Relaxed structures: Fm-3m KBr(100) on P-3m1 CaCd2Sb2(10-11)

8 cells of KBr(100) on 4 of CaCd2Sb2(10-11), with [01-1] along [2-1-1-3]; the film is strained by −1.9% and −4.6% in the plane and +0.6% along its normal. The learned potential PET-MAD placed the film on the substrate, for up to three pairs of terminations. DFT then relaxed up to 6 Å on each side of the interface, with the rest of the substrate held and the rest of the film rigid, and the same atoms of each slab alone.

The interface (48 Br, 28 Ca, 56 Cd, 48 K and 56 Sb atoms), relaxed in r2SCAN+rVV10:
236
Lattice="2.3329 8.5888 0 -16.3302 8.5888 0 0 0 56" pbc="T T F"
Cd -0.002 2.027 7.013
Cd -11.667 10.616 7.013
Cd -7.001 10.616 7.013
Cd -2.335 10.616 7.013
Sb -2.336 3.577 7.126
Sb -14.001 12.165 7.126
Sb -9.335 12.165 7.126
Sb -4.669 12.165 7.126
Ca -9.337 5.715 7.699
Ca -4.671 5.714 7.699
Ca -0.005 5.715 7.699
Sb -11.67 7.912 7.739
Sb -7.005 7.912 7.739
Sb -2.339 7.912 7.739
Ca -11.669 14.303 7.699
Sb -14.003 16.501 7.739
Cd -14.002 9.262 8.74
Cd -9.337 9.262 8.74
Cd -4.671 9.262 8.74
Cd -0.005 9.262 8.74
Cd -6.996 3.91 9.978
Cd -2.33 3.911 9.978
Cd -13.995 12.499 9.978
Cd -9.329 12.499 9.978
Sb -9.331 5.421 10.821
Sb -4.666 5.421 10.821
Sb 0 5.421 10.821
Sb -11.664 14.009 10.821
Ca -11.665 7.671 11.093
Ca -6.999 7.671 11.093
Ca -2.333 7.671 11.093
Ca -13.998 16.26 11.093
Sb -2.333 1.3 11.484
Sb -13.997 9.889 11.484
Sb -9.332 9.889 11.484
Sb -4.666 9.889 11.484
Cd -4.666 2.829 12.195
Cd 0 2.829 12.195
Cd -11.664 11.418 12.195
Cd -6.999 11.418 12.195
Cd -9.332 5.829 13.649
Cd -4.666 5.829 13.649
Cd 0 5.829 13.649
Cd -11.664 14.418 13.649
Sb -11.664 7.358 14.36
Sb -6.999 7.358 14.36
Sb -2.333 7.358 14.36
Sb -13.997 15.947 14.36
Ca -13.997 9.574 14.705
Ca -9.332 9.574 14.705
Ca -4.666 9.574 14.705
Ca 0 9.574 14.705
Sb -4.666 3.201 15.05
Sb 0 3.201 15.05
Sb -11.664 11.79 15.05
Sb -6.999 11.79 15.05
Cd -6.999 4.73 15.761
Cd -2.333 4.73 15.761
Cd -13.997 13.319 15.761
Cd -9.332 13.319 15.761
Cd -11.664 7.73 17.214
Cd -6.999 7.73 17.214
Cd -2.333 7.73 17.214
Cd -13.997 16.319 17.214
Sb -13.997 9.259 17.925
Sb -9.332 9.259 17.925
Sb -4.666 9.259 17.925
Sb 0 9.259 17.925
Ca -4.666 2.886 18.27
Ca 0 2.886 18.27
Ca -11.664 11.475 18.27
Ca -6.999 11.475 18.27
Sb -6.999 5.102 18.615
Sb -2.333 5.102 18.615
Sb -13.997 13.691 18.615
Sb -9.332 13.691 18.615
Cd -9.332 6.631 19.326
Cd -4.666 6.631 19.326
Cd 0 6.631 19.326
Cd -11.664 15.22 19.326
Cd -13.997 9.631 20.78
Cd -9.332 9.631 20.78
Cd -4.666 9.631 20.78
Cd 0 9.631 20.78
Sb -4.666 2.571 21.491
Sb 0 2.571 21.491
Sb -11.664 11.16 21.491
Sb -6.999 11.16 21.491
Ca -6.999 4.787 21.836
Ca -2.333 4.787 21.836
Ca -13.997 13.376 21.836
Ca -9.332 13.376 21.836
Sb -9.332 7.003 22.181
Sb -4.666 7.003 22.181
Sb 0 7.003 22.181
Sb -11.664 15.592 22.181
Cd -11.664 8.532 22.892
Cd -6.999 8.532 22.892
Cd -2.333 8.532 22.892
Cd -13.997 17.12 22.892
Cd -4.666 2.943 24.345
Cd 0 2.943 24.345
Cd -11.664 11.532 24.345
Cd -6.999 11.532 24.345
Sb -7.007 4.446 25.035
Sb -2.331 4.493 25.014
Sb -14.001 13.087 25.008
Sb -9.346 13.054 25.007
Ca -9.354 6.68 25.428
Ca -4.666 6.698 25.427
Ca 0.022 6.721 25.422
Ca -11.658 15.294 25.433
Sb 0.037 0.33 25.748
Sb -11.65 8.894 25.747
Sb -6.995 8.876 25.743
Sb -2.307 8.926 25.689
Cd -2.285 1.885 26.435
Cd -9.315 10.426 26.421
Cd -13.955 10.475 26.415
Cd -4.678 10.42 26.473
Cd -7.025 5.184 27.746
Cd -2.306 5.148 27.776
Cd -9.384 13.606 27.773
Cd -13.977 13.708 27.779
Sb -9.418 6.32 28.809
Sb -4.682 6.429 28.816
Sb 0.01 6.549 28.764
Ca -2.305 8.658 28.754
Sb -11.685 15.048 28.792
Ca -7.085 8.502 29.036
Ca -11.693 8.623 29.047
Ca -16.279 8.75 29.03
Cd -4.662 3.672 29.239
Sb -9.31 10.766 29.237
Sb -13.931 10.919 29.225
Sb -2.276 2.267 29.26
Sb -4.617 10.667 29.305
Cd 0.067 3.853 29.473
Cd -6.918 12.196 29.545
Cd -11.562 12.385 29.703
Br -7.5 7.466 32.076
Br -11.95 8.373 32.09
Br -0.055 0.648 32.194
K -10.397 5.71 32.347
K -6.014 4.629 32.4
K -0.495 7.688 32.445
K -12.462 15.198 32.391
Br 1.072 4.965 32.606
K -4.769 8.931 32.582
K -9.201 10.002 32.646
Br -10.908 12.586 32.641
K -1.724 3.427 32.655
Br -3.236 6.174 32.689
Br -2.079 10.442 32.718
K -13.68 10.916 32.676
Br -6.492 11.668 32.694
Br -10.408 5.678 35.717
K -7.619 7.258 35.736
Br -12.432 15.317 35.736
K -0.076 0.788 35.778
Br -6.04 4.589 35.791
K 1.11 5.106 35.847
Br -0.476 7.791 35.813
K -12.014 8.323 35.792
Br -1.643 3.473 35.886
K -3.252 6.182 35.868
Br -4.896 8.871 35.857
Br -9.255 9.927 35.854
K -2.112 10.473 35.891
Br -13.62 10.984 35.871
K -6.466 11.576 35.894
K -10.842 12.633 35.884
Br -0.057 0.81 39.124
K -1.661 3.494 39.124
K -6.035 4.568 39.124
Br 1.109 5.105 39.124
K -10.41 5.641 39.124
Br -3.265 6.178 39.124
Br -7.639 7.252 39.124
K -0.495 7.788 39.124
Br -12.013 8.325 39.124
K -4.869 8.862 39.124
K -9.243 9.936 39.124
Br -2.099 10.473 39.124
K -13.617 11.009 39.124
Br -6.473 11.546 39.124
Br -10.847 12.62 39.124
K -12.451 15.304 39.124
K -0.057 0.81 42.415
Br -1.661 3.494 42.415
Br -6.035 4.568 42.415
K 1.109 5.105 42.415
Br -10.41 5.641 42.415
K -3.265 6.178 42.415
K -7.639 7.252 42.415
Br -0.495 7.788 42.415
K -12.013 8.325 42.415
Br -4.869 8.862 42.415
Br -9.243 9.936 42.415
K -2.099 10.473 42.415
Br -13.617 11.009 42.415
K -6.473 11.546 42.415
K -10.847 12.62 42.415
Br -12.451 15.304 42.415
Br -0.05 0.818 45.699
K -1.652 3.502 45.708
K -6.026 4.575 45.708
Br 1.117 5.113 45.699
K -10.4 5.649 45.708
Br -3.258 6.186 45.699
Br -7.632 7.26 45.699
K -0.486 7.796 45.708
Br -12.006 8.333 45.699
K -4.86 8.87 45.708
K -9.234 9.943 45.708
Br -2.091 10.481 45.699
K -13.608 11.017 45.708
Br -6.465 11.554 45.699
Br -10.84 12.628 45.699
K -12.442 15.311 45.708
K -0.055 0.817 48.977
Br -1.66 3.503 49.004
Br -6.034 4.577 49.004
K 1.111 5.112 48.977
Br -10.408 5.651 49.004
K -3.263 6.185 48.977
K -7.637 7.259 48.977
Br -0.493 7.798 49.004
K -12.011 8.332 48.977
Br -4.867 8.871 49.004
Br -9.242 9.945 49.004
K -2.096 10.48 48.977
Br -13.616 11.019 49.004
K -6.47 11.553 48.977
K -10.845 12.627 48.977
Br -12.449 15.313 49.004

The strained slab of Fm-3m KBr(100) alone (48 Br and 48 K atoms), relaxed in r2SCAN+rVV10:
96
Lattice="2.3329 8.5888 0 -16.3302 8.5888 0 0 0 30.24" pbc="T T F"
Br -0.053 0.818 6.88
K -1.652 3.504 6.921
K -6.028 4.579 6.922
Br 1.116 5.117 6.902
K -10.402 5.653 6.918
Br -3.259 6.192 6.884
Br -7.633 7.261 6.901
K -0.49 7.796 6.919
Br -12.006 8.338 6.895
K -4.861 8.875 6.924
K -9.234 9.944 6.922
Br -2.091 10.486 6.903
K -13.612 11.017 6.903
Br -6.468 11.56 6.888
Br -10.839 12.629 6.888
K -12.442 15.311 6.928
K -0.053 0.809 10.174
Br -1.662 3.491 10.199
Br -6.035 4.563 10.196
K 1.11 5.101 10.191
Br -10.414 5.633 10.197
K -3.26 6.178 10.183
K -7.643 7.243 10.193
Br -0.49 7.789 10.195
K -12.014 8.319 10.187
Br -4.872 8.858 10.2
Br -9.246 9.928 10.197
K -2.099 10.466 10.198
Br -13.618 11.005 10.187
K -6.473 11.541 10.18
K -10.852 12.611 10.184
Br -12.452 15.299 10.203
Br -0.063 0.799 13.48
K -1.667 3.483 13.48
K -6.041 4.557 13.48
Br 1.104 5.094 13.48
K -10.415 5.631 13.48
Br -3.271 6.167 13.48
Br -7.645 7.241 13.48
K -0.5 7.778 13.48
Br -12.019 8.315 13.48
K -4.875 8.851 13.48
K -9.249 9.925 13.48
Br -2.104 10.462 13.48
K -13.623 10.998 13.48
Br -6.478 11.535 13.48
Br -10.853 12.609 13.48
K -12.456 15.293 13.48
K -0.063 0.799 16.771
Br -1.667 3.483 16.771
Br -6.041 4.557 16.771
K 1.104 5.094 16.771
Br -10.415 5.631 16.771
K -3.271 6.167 16.771
K -7.645 7.241 16.771
Br -0.5 7.778 16.771
K -12.019 8.315 16.771
Br -4.875 8.851 16.771
Br -9.249 9.925 16.771
K -2.104 10.462 16.771
Br -13.623 10.998 16.771
K -6.478 11.535 16.771
K -10.853 12.609 16.771
Br -12.456 15.293 16.771
Br -0.056 0.807 20.055
K -1.658 3.491 20.064
K -6.032 4.564 20.064
Br 1.111 5.102 20.055
K -10.406 5.638 20.064
Br -3.263 6.175 20.055
Br -7.638 7.249 20.055
K -0.491 7.785 20.064
Br -12.012 8.323 20.055
K -4.865 8.859 20.064
K -9.24 9.932 20.064
Br -2.097 10.47 20.055
K -13.614 11.006 20.064
Br -6.471 11.543 20.055
Br -10.845 12.617 20.055
K -12.447 15.301 20.064
K -0.061 0.806 23.334
K 1.106 5.101 23.334
K -3.268 6.174 23.334
K -7.643 7.248 23.334
K -12.017 8.322 23.334
K -2.102 10.469 23.334
K -6.476 11.542 23.334
K -10.85 12.616 23.334
Br -1.665 3.493 23.36
Br -6.04 4.566 23.36
Br -10.414 5.64 23.36
Br -0.499 7.787 23.36
Br -4.873 8.861 23.36
Br -9.247 9.934 23.36
Br -13.621 11.008 23.36
Br -12.455 15.302 23.36
